Relaxed point defects in InYSe2 (R-3m)

Each is one defect in a periodic cell, named by the atoms that it adds and removes. Nearby atoms may have rearranged, and its site needn't be the most stable one. Unless it was free, the lattice is the bulk crystal's, which may come from another functional.

Y in place of one Se atom (In12Se23Y13, charge +1), loosely relaxed in r2SCAN+rVV10:
48
Lattice="-8.2137 2.3711 -7.6746 -2.0534 -8.2988 -7.6746 -10.2672 1.1855 7.6746" pbc="T T T"
Y -10.289 -3.452 -12.27
Se -12.143 -2.496 -10.179
Se -8.397 -2.559 -10.09
Se -6.31 -5.972 -9.886
Y -10.364 -4.504 -9.226
In -16.251 -4.814 -7.694
In -6.2 -1.291 -7.671
In -8.209 2.267 -7.727
In -14.327 -1.208 -7.633
In -10.355 -1.226 -7.572
In -8.269 -5.046 -7.068
In -12.388 -5 -7.009
Se -4.245 -7.198 -5.697
Se -18.334 -3.644 -5.643
Se -6.245 -3.631 -5.462
Se -8.225 -0.119 -5.543
Se -12.266 -0.081 -5.4
Se -8.268 -7.156 -5.32
Se -14.299 -3.616 -5.317
Se -10.306 -3.636 -5.264
Y -10.172 1.221 -3.971
Y -16.45 -2.415 -3.855
Y -4.115 -2.387 -3.881
Y -6.234 1.172 -3.944
Y -6.126 -5.997 -3.85
Y -8.215 -2.41 -3.785
Y -14.334 1.125 -3.795
Y -14.432 -5.985 -3.677
Y -12.3 -2.375 -3.671
Y -10.269 -5.991 -3.61
Se -12.163 2.333 -2.313
Se -8.134 -4.786 -2.159
Se -2.107 -1.314 -2.155
Se -14.388 -1.207 -2.174
Se -6.193 -1.24 -2.236
Se -10.178 -1.085 -2.16
Se -12.36 -4.767 -2.068
Se -16.405 2.242 -2.134
In -8.091 0.734 -1.127
In -14.492 -3.536 -0.128
In -10.091 -3.423 -0.004
In -4.265 -0.06 -0.032
In -12.211 0.171 -0.002
Se -12.306 -2.105 2.003
Se -14.396 1.178 2.232
Se -8.166 -2.402 2.257
Se -10.269 1.185 2.424
Y -10.266 -1.25 3.852

Y in place of one Se atom (In12Se23Y13, charge +3), loosely relaxed in r2SCAN+rVV10:
48
Lattice="-8.2137 2.3711 -7.6746 -2.0534 -8.2988 -7.6746 -10.2672 1.1855 7.6746" pbc="T T T"
Y -10.242 -3.515 -11.566
Se -6.167 -5.907 -9.919
Se -8.198 -2.382 -9.919
Se -12.253 -2.346 -9.924
In -8.443 -4.869 -7.93
In -10.142 -1.071 -7.782
In -4.164 -4.8 -7.735
In -16.368 -4.692 -7.706
In -6.238 -1.201 -7.74
In -12.087 -4.148 -7.54
Se -12.356 -0.024 -5.58
Se -8.127 -7.108 -5.475
Se -4.019 -7.049 -5.53
Se -18.466 -3.546 -5.456
Se -14.318 -3.531 -5.483
Se -10.223 -3.484 -5.471
Se -6.074 -3.506 -5.494
Se -8.116 0.041 -5.531
Y -10.298 1.168 -4.199
Y -10.198 -5.886 -3.86
Y -6.075 -5.857 -3.911
Y -16.416 -2.36 -3.876
Y -12.307 -2.349 -3.862
Y -8.114 -2.334 -3.911
Y -14.352 1.186 -3.873
Y -6.109 1.187 -3.901
Y -14.315 -5.875 -3.833
Y -4.057 -2.343 -3.817
Se -12.261 -4.697 -2.251
Se -8.153 -4.709 -2.307
Se -14.368 -1.178 -2.276
Se -10.19 -1.058 -2.332
Se -6.107 -1.137 -2.251
Se -16.357 2.402 -2.255
Se -12.18 2.372 -2.336
Se -1.974 -1.143 -2.245
Y -10.345 1.152 -0.619
In -12.201 -7.046 -0.103
In -3.941 0.057 -0.102
In -6.193 -3.56 -0.027
In -10.194 -3.529 -0.029
In -7.581 -0.05 0.086
In -12.952 -0.376 0.164
Se -12.255 -2.365 2.229
Se -8.163 -2.332 2.184
Se -14.331 1.238 2.224
Se -10.218 1.219 2.175
Y -10.189 -1.16 3.835

Y in place of one Se atom (In12Se23Y13, charge +5), loosely relaxed in r2SCAN+rVV10:
48
Lattice="-8.2137 2.3711 -7.6746 -2.0534 -8.2988 -7.6746 -10.2672 1.1855 7.6746" pbc="T T T"
Y -10.271 -3.373 -11.711
Se -6.19 -5.893 -10.002
Se -12.294 -2.384 -9.957
Se -8.198 -2.406 -10.007
In -12.773 -4.5 -7.988
In -7.687 -4.421 -8.014
In -10.22 -1.162 -7.782
In -16.528 -4.737 -7.699
In -14.34 -1.164 -7.668
In -8.304 2.321 -7.641
Y -10.205 -5.901 -6.918
Se -14.312 -3.594 -5.616
Se -6.184 -3.564 -5.568
Se -18.549 -3.591 -5.463
Se -12.381 -0.033 -5.5
Se -8.285 -7.082 -5.361
Se -4.056 -7.147 -5.402
Se -10.276 -3.64 -5.366
Se -8.22 0.06 -5.403
Y -16.417 -2.366 -4.014
Y -10.434 1.091 -4.008
Y -6.009 1.098 -4.035
Y -14.343 -5.927 -3.865
Y -6.145 -5.896 -3.895
Y -8.186 -2.373 -3.894
Y -4.108 -2.371 -3.909
Y -12.375 -2.404 -3.848
Y -14.431 1.152 -3.844
Y -10.248 -5.915 -3.444
Se -14.422 -1.216 -2.271
Se -10.252 -1.195 -2.267
Se -6.159 -1.154 -2.286
Se -2.08 -1.199 -2.282
Se -12.318 2.397 -2.271
Se -12.422 -4.71 -2.159
Se -8.108 -4.681 -2.175
Se -16.451 2.271 -2.162
In -8.246 -0.525 -0.31
In -12.306 0.014 -0.179
In -4.082 0.032 -0.111
In -10.32 -3.655 -0.015
In -14.313 -3.563 -0.02
In -16.398 0.065 -0.021
Se -12.302 -2.298 2.121
Se -8.214 -2.298 2.063
Se -14.309 1.169 2.124
Se -10.167 1.25 2.27
Y -10.251 -1.151 3.807

Y in place of one Se atom (In12Se23Y13, charge +2, atomic moments summing to 1.7 μB), relaxed in r2SCAN+rVV10:
48
Lattice="-8.2137 2.3711 -7.6746 -2.0534 -8.2988 -7.6746 -10.2672 1.1855 7.6746" pbc="T T T"
Y -10.166 -3.446 -11.569
Se -6.087 -5.886 -9.916
Se -12.222 -2.336 -9.879
Se -8.144 -2.327 -9.918
In -10.057 -5.799 -9.441
In -4.225 -4.799 -7.737
In -16.324 -4.681 -7.684
In -6.27 -1.248 -7.741
In -10.088 -1.089 -7.736
In -11.967 -4.16 -7.531
Se -8.097 -7.074 -5.452
Se -3.986 -7.022 -5.488
Se -18.4 -3.508 -5.473
Se -14.279 -3.514 -5.462
Se -12.284 0.022 -5.519
Se -8.077 0.058 -5.485
Se -10.171 -3.477 -5.45
Se -6.03 -3.479 -5.425
Y -10.215 1.219 -4.097
Y -6.05 -5.841 -3.876
Y -16.372 -2.339 -3.852
Y -12.257 -2.339 -3.857
Y -8.085 -2.32 -3.871
Y -14.314 1.224 -3.859
Y -6.015 1.221 -3.89
Y -14.288 -5.85 -3.803
Y -10.152 -5.863 -3.83
Y -4.023 -2.316 -3.769
Se -8.116 -4.69 -2.252
Se -10.188 -1.087 -2.285
Se -12.204 2.391 -2.284
Se -12.224 -4.684 -2.217
Se -14.333 -1.162 -2.249
Se -6.085 -1.115 -2.194
Se -1.936 -1.12 -2.21
Se -16.329 2.424 -2.217
Y -10.436 1.094 -0.528
In -12.177 -7.029 -0.068
In -3.935 0.111 -0.059
In -10.167 -3.496 -0.01
In -6.11 -3.528 -0.022
In -7.54 0.027 0.142
In -13.005 -0.385 0.225
Se -12.248 -2.296 2.231
Se -8.129 -2.31 2.209
Se -14.275 1.218 2.232
Se -10.162 1.25 2.235
Y -10.155 -1.146 3.868

Y in place of one Se atom (In12Se23Y13, charge +4, atomic moments summing to 0.4 μB), loosely relaxed in r2SCAN+rVV10:
48
Lattice="-8.2137 2.3711 -7.6746 -2.0534 -8.2988 -7.6746 -10.2672 1.1855 7.6746" pbc="T T T"
Y -10.234 -3.471 -11.605
Se -6.148 -5.909 -9.973
Se -8.19 -2.365 -9.973
Se -12.246 -2.352 -9.913
In -4.146 -4.856 -7.766
In -6.275 -1.159 -7.766
In -10.148 -1.066 -7.833
In -16.402 -4.697 -7.738
In -8.237 -4.753 -7.621
In -12.132 -4.171 -7.4
Se -12.386 -0.038 -5.584
Se -8.12 -7.109 -5.454
Se -4.017 -7.044 -5.51
Se -18.465 -3.545 -5.469
Se -14.286 -3.527 -5.518
Se -10.216 -3.479 -5.455
Se -6.126 -3.533 -5.516
Se -8.112 0.043 -5.511
Y -10.327 1.153 -4.233
Y -14.318 -5.886 -3.865
Y -6.068 -5.867 -3.883
Y -16.412 -2.36 -3.902
Y -8.119 -2.32 -3.881
Y -6.073 1.174 -3.931
Y -10.199 -5.889 -3.837
Y -12.307 -2.342 -3.846
Y -4.073 -2.35 -3.83
Y -14.344 1.184 -3.848
Se -12.277 -4.711 -2.262
Se -8.159 -4.711 -2.298
Se -10.198 -1.054 -2.329
Se -1.99 -1.148 -2.278
Se -16.379 2.394 -2.261
Se -12.179 2.366 -2.332
Se -14.377 -1.187 -2.235
Se -6.108 -1.128 -2.234
Y -10.321 1.161 -0.641
In -3.945 0.045 -0.159
In -12.226 -7.057 -0.079
In -10.218 -3.554 -0.064
In -6.185 -3.568 -0.103
In -12.907 -0.34 0.144
In -7.626 -0.107 0.273
Se -12.29 -2.342 2.175
Se -8.145 -2.303 2.151
Se -14.336 1.201 2.174
Se -10.202 1.226 2.152
Y -10.203 -1.154 3.808

In in place of one Se atom (In13Se23Y12, charge +1, atomic moments summing to 1 μB), relaxed in r2SCAN+rVV10:
48
Lattice="-8.2137 2.3711 -7.6746 -2.0534 -8.2988 -7.6746 -10.2672 1.1855 7.6746" pbc="T T T"
Y -10.27 -3.471 -11.623
Se -12.32 -2.32 -9.986
Se -6.178 -5.956 -9.925
Se -8.248 -2.372 -9.924
In -10.093 -5.828 -9.364
In -10.284 -1.192 -7.82
In -16.394 -4.7 -7.688
In -12.376 -4.706 -7.695
In -8.235 2.355 -7.642
In -8.34 -4.817 -7.222
Se -6.275 -3.62 -5.583
Se -18.476 -3.552 -5.492
Se -8.22 -7.11 -5.441
Se -4.085 -7.137 -5.435
Se -10.272 -3.563 -5.443
Se -14.363 -3.533 -5.425
Se -12.324 0 -5.439
Se -8.224 0.035 -5.433
Y -14.357 -5.923 -3.86
Y -4.104 -2.37 -3.944
Y -6.088 1.143 -3.948
Y -10.326 1.155 -3.898
Y -10.276 -5.931 -3.797
Y -6.144 -5.941 -3.838
Y -16.445 -2.38 -3.82
Y -12.338 -2.368 -3.808
Y -8.219 -2.351 -3.842
Y -14.381 1.171 -3.81
Se -6.118 -1.212 -2.313
Se -2.098 -1.21 -2.282
Se -12.328 -4.741 -2.207
Se -8.195 -4.732 -2.24
Se -14.382 -1.189 -2.191
Se -10.25 -1.157 -2.228
Se -16.431 2.366 -2.207
Se -12.294 2.369 -2.229
In -14.381 -3.603 -0.109
In -16.47 0.019 -0.105
In -4.123 -0.009 -0.134
In -10.215 -3.552 -0.01
In -6.155 -3.559 -0.011
In -8.193 -0.082 -0.048
In -12.258 0.038 0.002
Se -12.292 -2.341 2.138
Se -14.336 1.196 2.137
Se -8.19 -2.372 2.249
Se -10.227 1.212 2.199
Y -10.254 -1.171 3.813

In in place of one Se atom (In13Se23Y12, charge +3), relaxed in r2SCAN+rVV10:
48
Lattice="-8.2137 2.3711 -7.6746 -2.0534 -8.2988 -7.6746 -10.2672 1.1855 7.6746" pbc="T T T"
Y -10.271 -3.435 -11.69
Se -6.228 -5.906 -9.972
Se -8.227 -2.439 -9.974
Se -12.268 -2.384 -9.947
In -10.25 -5.917 -9.133
In -16.426 -4.75 -7.757
In -10.245 -1.184 -7.784
In -8.238 2.357 -7.659
In -12.282 -4.749 -7.218
In -8.215 -4.741 -7.222
Se -14.266 -3.604 -5.563
Se -18.495 -3.56 -5.505
Se -6.267 -3.614 -5.525
Se -12.354 -0.017 -5.505
Se -8.233 -7.089 -5.418
Se -4.089 -7.13 -5.449
Se -10.261 -3.581 -5.419
Se -8.222 0.027 -5.449
Y -10.375 1.126 -3.991
Y -6.058 1.126 -4.016
Y -16.45 -2.386 -3.915
Y -4.114 -2.375 -3.878
Y -6.111 -5.952 -3.795
Y -14.389 -5.936 -3.82
Y -12.322 -2.349 -3.809
Y -8.213 -2.317 -3.796
Y -14.356 1.179 -3.811
Y -10.262 -5.923 -3.711
Se -14.424 -1.211 -2.271
Se -6.147 -1.132 -2.275
Se -12.362 -4.722 -2.209
Se -8.182 -4.724 -2.212
Se -2.095 -1.206 -2.241
Se -10.253 -1.115 -2.227
Se -16.43 2.329 -2.209
Se -12.258 2.347 -2.227
In -12.322 0 -0.165
In -14.398 -3.579 -0.071
In -10.277 -3.548 -0.088
In -6.123 -3.534 -0.144
In -16.455 -0.004 -0.075
In -4.1 0.018 -0.108
In -8.203 0.041 0.458
Se -8.204 -2.25 2.111
Se -14.329 1.17 2.148
Se -12.311 -2.32 2.151
Se -10.232 1.209 2.24
Y -10.283 -1.189 3.856

In in place of one Se atom (In13Se23Y12, charge -1, atomic moments summing to 1.1 μB), loosely relaxed in r2SCAN+rVV10:
48
Lattice="-8.2137 2.3711 -7.6746 -2.0534 -8.2988 -7.6746 -10.2672 1.1855 7.6746" pbc="T T T"
Y -10.288 -3.522 -11.523
Se -6.151 -5.969 -9.873
Se -12.364 -2.326 -9.936
Se -8.246 -2.346 -9.868
In -10.268 -5.933 -9.529
In -12.382 -4.641 -7.989
In -8.266 -4.786 -7.755
In -10.287 -1.23 -7.665
In -16.321 -4.686 -7.632
Se -8.227 -7.118 -5.468
Se -4.102 -7.112 -5.476
Se -10.28 -3.565 -5.475
Se -6.144 -3.548 -5.493
Se -12.339 -0.004 -5.465
Se -8.211 0.008 -5.477
Se -18.483 -3.556 -5.419
Se -14.417 -3.544 -5.37
Y -10.278 -5.933 -3.859
Y -6.175 -5.922 -3.892
Y -12.334 -2.386 -3.85
Y -8.216 -2.387 -3.898
Y -4.095 -2.364 -3.882
Y -10.278 1.18 -3.86
Y -14.344 -5.929 -3.818
Y -16.443 -2.381 -3.761
Y -6.14 1.15 -3.85
Y -14.395 1.184 -3.844
Se -8.212 -4.74 -2.261
Se -10.28 -1.215 -2.289
Se -6.143 -1.246 -2.269
Se -12.353 2.374 -2.281
Se -12.302 -4.739 -2.206
Se -14.36 -1.178 -2.191
Se -2.074 -1.196 -2.211
Se -16.418 2.387 -2.202
In -8.158 -0.12 -0.32
In -12.299 -7.098 0
In -14.363 -3.554 -0.033
In -6.189 -3.559 0.014
In -10.166 -3.484 0.047
In -16.419 0.005 -0.034
In -4.161 0.01 0.012
In -12.207 0.065 0.071
Se -12.289 -2.353 2.206
Se -14.344 1.203 2.202
Se -10.263 1.185 2.246
Se -8.225 -2.416 2.314
Y -10.253 -1.16 3.862

In in place of one Se atom (In13Se23Y12, charge -3), loosely relaxed in r2SCAN+rVV10:
48
Lattice="-8.2137 2.3711 -7.6746 -2.0534 -8.2988 -7.6746 -10.2672 1.1855 7.6746" pbc="T T T"
Y -10.272 -3.604 -11.472
Se -12.332 -2.298 -9.952
Se -6.119 -6.01 -9.898
Se -8.271 -2.297 -9.893
In -10.297 -5.951 -9.559
In -12.427 -4.718 -8.059
In -8.195 -4.745 -8
In -20.472 -4.706 -7.667
In -4.214 -4.739 -7.672
In -6.212 -1.299 -7.665
In -14.407 -1.208 -7.658
In -16.212 -4.687 -7.623
In -10.31 -1.288 -7.622
Se -4.128 -7.101 -5.491
Se -10.273 -3.557 -5.457
Se -12.359 -0.014 -5.493
Se -8.21 -0.021 -5.496
Se -8.219 -7.117 -5.446
Se -18.439 -3.531 -5.444
Se -6.094 -3.519 -5.398
Se -14.449 -3.534 -5.316
Y -10.266 -5.924 -3.856
Y -6.162 -5.92 -3.875
Y -12.341 -2.391 -3.863
Y -8.208 -2.376 -3.881
Y -4.042 -2.333 -3.887
Y -14.404 1.179 -3.851
Y -14.349 -5.94 -3.827
Y -10.247 1.198 -3.819
Y -6.2 1.203 -3.799
Y -16.455 -2.385 -3.716
Se -8.202 -4.734 -2.259
Se -10.322 -1.226 -2.322
Se -6.106 -1.233 -2.28
Se -12.383 2.344 -2.313
Se -12.297 -4.749 -2.213
Se -14.352 -1.176 -2.169
Se -2.045 -1.179 -2.191
Se -16.427 2.397 -2.207
In -8.25 -0.117 -0.391
In -10.111 -3.387 0.052
In -4.235 0.033 0.06
In -12.194 0.075 0.12
Se -12.27 -2.351 2.179
Se -14.335 1.218 2.175
Se -10.242 1.198 2.252
Se -8.229 -2.445 2.362
Y -10.263 -1.159 3.852

In in place of one Se atom (In13Se23Y12, charge +2, atomic moments summing to 0.5 μB), loosely relaxed in r2SCAN+rVV10:
48
Lattice="-8.2137 2.3711 -7.6746 -2.0534 -8.2988 -7.6746 -10.2672 1.1855 7.6746" pbc="T T T"
Y -10.293 -3.428 -11.671
Se -6.211 -5.925 -9.981
Se -8.222 -2.394 -9.992
Se -12.314 -2.345 -9.941
In -9.842 -5.638 -9.336
In -10.245 -1.205 -7.825
In -16.444 -4.741 -7.74
In -8.26 2.342 -7.649
In -12.283 -4.753 -7.507
In -8.253 -4.772 -7.071
Se -18.523 -3.581 -5.494
Se -14.292 -3.582 -5.546
Se -6.273 -3.617 -5.518
Se -12.323 -0.001 -5.461
Se -8.224 -7.098 -5.423
Se -4.105 -7.142 -5.426
Se -10.263 -3.577 -5.421
Se -8.239 0.017 -5.425
Y -6.073 1.101 -3.989
Y -14.378 -5.938 -3.876
Y -16.452 -2.383 -3.931
Y -4.108 -2.369 -3.875
Y -10.342 1.142 -3.915
Y -6.138 -5.958 -3.784
Y -10.289 -5.945 -3.76
Y -12.338 -2.366 -3.818
Y -8.231 -2.338 -3.789
Y -14.383 1.168 -3.823
Se -14.419 -1.216 -2.256
Se -6.143 -1.192 -2.264
Se -2.083 -1.204 -2.267
Se -12.369 -4.74 -2.217
Se -8.214 -4.742 -2.211
Se -10.268 -1.147 -2.21
Se -16.447 2.333 -2.216
Se -12.287 2.347 -2.209
In -14.415 -3.593 -0.121
In -6.149 -3.542 -0.051
In -16.479 -0.012 -0.123
In -12.314 0.006 -0.06
In -4.107 0.03 -0.125
In -10.267 -3.564 -0.049
In -8.162 -0.007 0.03
Se -12.339 -2.312 2.135
Se -14.348 1.153 2.139
Se -8.192 -2.317 2.152
Se -10.233 1.213 2.196
Y -10.268 -1.18 3.789

In in place of one Se atom (In13Se23Y12, charge -2, atomic moments summing to 0.6 μB), loosely relaxed in r2SCAN+rVV10:
48
Lattice="-8.2137 2.3711 -7.6746 -2.0534 -8.2988 -7.6746 -10.2672 1.1855 7.6746" pbc="T T T"
Y -10.273 -3.562 -11.495
Se -12.348 -2.307 -9.957
Se -6.128 -5.968 -9.868
Se -8.235 -2.327 -9.863
In -10.316 -5.963 -9.565
In -8.254 -4.779 -7.987
In -12.441 -4.711 -8.046
In -14.396 -1.194 -7.664
In -6.161 -1.191 -7.674
In -16.271 -4.678 -7.623
In -10.314 -1.267 -7.62
Se -8.222 -7.122 -5.451
Se -4.102 -7.119 -5.468
Se -10.283 -3.559 -5.461
Se -6.129 -3.539 -5.489
Se -12.345 -0.008 -5.458
Se -8.215 0.011 -5.471
Se -18.45 -3.537 -5.446
Se -14.429 -3.544 -5.341
Y -10.27 -5.927 -3.859
Y -6.168 -5.917 -3.894
Y -8.211 -2.384 -3.902
Y -4.076 -2.354 -3.904
Y -14.338 -5.933 -3.812
Y -12.341 -2.396 -3.845
Y -14.408 1.182 -3.838
Y -10.28 1.18 -3.819
Y -6.165 1.182 -3.824
Y -16.432 -2.374 -3.749
Se -8.199 -4.733 -2.261
Se -10.297 -1.24 -2.302
Se -6.122 -1.244 -2.289
Se -12.384 2.372 -2.294
Se -12.292 -4.752 -2.202
Se -14.352 -1.175 -2.167
Se -2.071 -1.195 -2.202
Se -16.426 2.403 -2.198
In -8.248 -0.132 -0.377
In -12.282 -7.09 -0.004
In -14.372 -3.56 -0.005
In -10.132 -3.442 0.053
In -4.216 0.014 0.061
In -12.176 0.083 0.115
Se -12.265 -2.352 2.203
Se -14.33 1.222 2.198
Se -8.23 -2.425 2.34
Se -10.25 1.192 2.255
Y -10.253 -1.154 3.867

Y in place of one In atom (In22Se46Y24, charge +2), relaxed in r2SCAN+rVV10:
92
Lattice="-12.3206 2.3711 -7.6746 -10.2672 -10.6699 0 -12.3206 4.7422 7.6746" pbc="T T T"
Se -24.553 -7.158 -5.764
Se -20.618 -7.161 -5.752
Se -12.314 0.109 -5.754
Se -22.575 -3.507 -5.497
Se -16.448 -0.017 -5.471
Se -14.383 -3.587 -5.432
Se -18.457 -3.531 -5.439
Y -22.58 -5.911 -3.958
Y -14.369 1.193 -3.951
Y -10.257 1.188 -3.961
Y -26.698 -5.915 -3.93
Y -18.462 -5.917 -3.903
Y -24.644 -2.363 -3.868
Y -12.321 -2.373 -3.912
Y -14.367 -5.931 -3.798
Y -20.524 -2.362 -3.837
Y -16.413 -2.363 -3.822
Y -18.465 1.177 -3.837
Y -6.16 1.186 -3.838
Se -12.309 2.384 -2.38
Se -18.546 -8.284 -2.322
Se -28.671 -4.76 -2.256
Se -24.622 -4.793 -2.345
Se -20.552 -4.8 -2.321
Se -14.31 -1.122 -2.312
Se -10.302 -1.131 -2.337
Se -16.347 2.403 -2.332
Se -14.414 -8.288 -2.164
Se -16.469 -4.756 -2.23
Se -12.321 -4.665 -2.244
Se -26.694 -1.204 -2.237
Se -22.589 -1.214 -2.215
Se -18.458 -1.186 -2.193
Se -6.207 -1.182 -2.223
Se -20.497 2.341 -2.186
In -20.577 -7.114 0.002
In -16.519 -7.098 -0.004
In -12.404 -6.935 0.001
In -8.116 -6.941 0.001
In -30.604 -3.557 -0.002
In -26.616 -3.586 0.003
In -22.597 -3.613 0.023
In -18.523 -3.595 0.006
In -14.382 -3.499 0.001
In -10.264 -3.492 0
In -6.175 -3.547 0.01
In -24.646 -0.063 -0.001
In -20.527 -0.057 -0.001
In -28.735 -0.008 -0.011
In -16.386 0.039 -0.007
In -8.292 0.03 -0.004
In -4.305 0.002 -0.001
Y 0 0.001 -0.001
In -12.311 0.057 -0.024
In -26.794 3.386 0.001
In -22.505 3.379 -0.003
In -18.39 3.542 0.003
In -14.331 3.558 -0.004
Se -14.412 -5.896 2.184
Se -28.701 -2.373 2.221
Se -16.451 -2.37 2.193
Se -8.215 -2.352 2.236
Se -12.32 -2.342 2.214
Se -22.588 1.11 2.243
Se -18.44 1.2 2.229
Se -20.495 4.733 2.162
Se -18.562 -5.958 2.331
Se -24.606 -2.424 2.335
Se -20.599 -2.433 2.311
Se -14.357 1.244 2.32
Se -10.287 1.237 2.344
Se -6.237 1.204 2.254
Se -16.362 4.728 2.32
Se -22.599 -5.939 2.378
Y -16.444 -4.732 3.836
Y -18.497 -1.192 3.821
Y -14.385 -1.193 3.836
Y -20.542 2.376 3.797
Y -20.54 -4.748 3.949
Y -22.588 -1.183 3.911
Y -10.266 -1.193 3.868
Y -16.447 2.361 3.901
Y -8.211 2.359 3.928
Y -24.652 -4.744 3.96
Y -12.328 2.355 3.957
Se -20.526 0.032 5.431
Se -16.452 -0.024 5.438
Se -18.461 -3.539 5.47
Se -12.333 -0.049 5.496
Se -22.595 -3.665 5.753
Se -14.29 3.606 5.75
Se -10.356 3.603 5.763
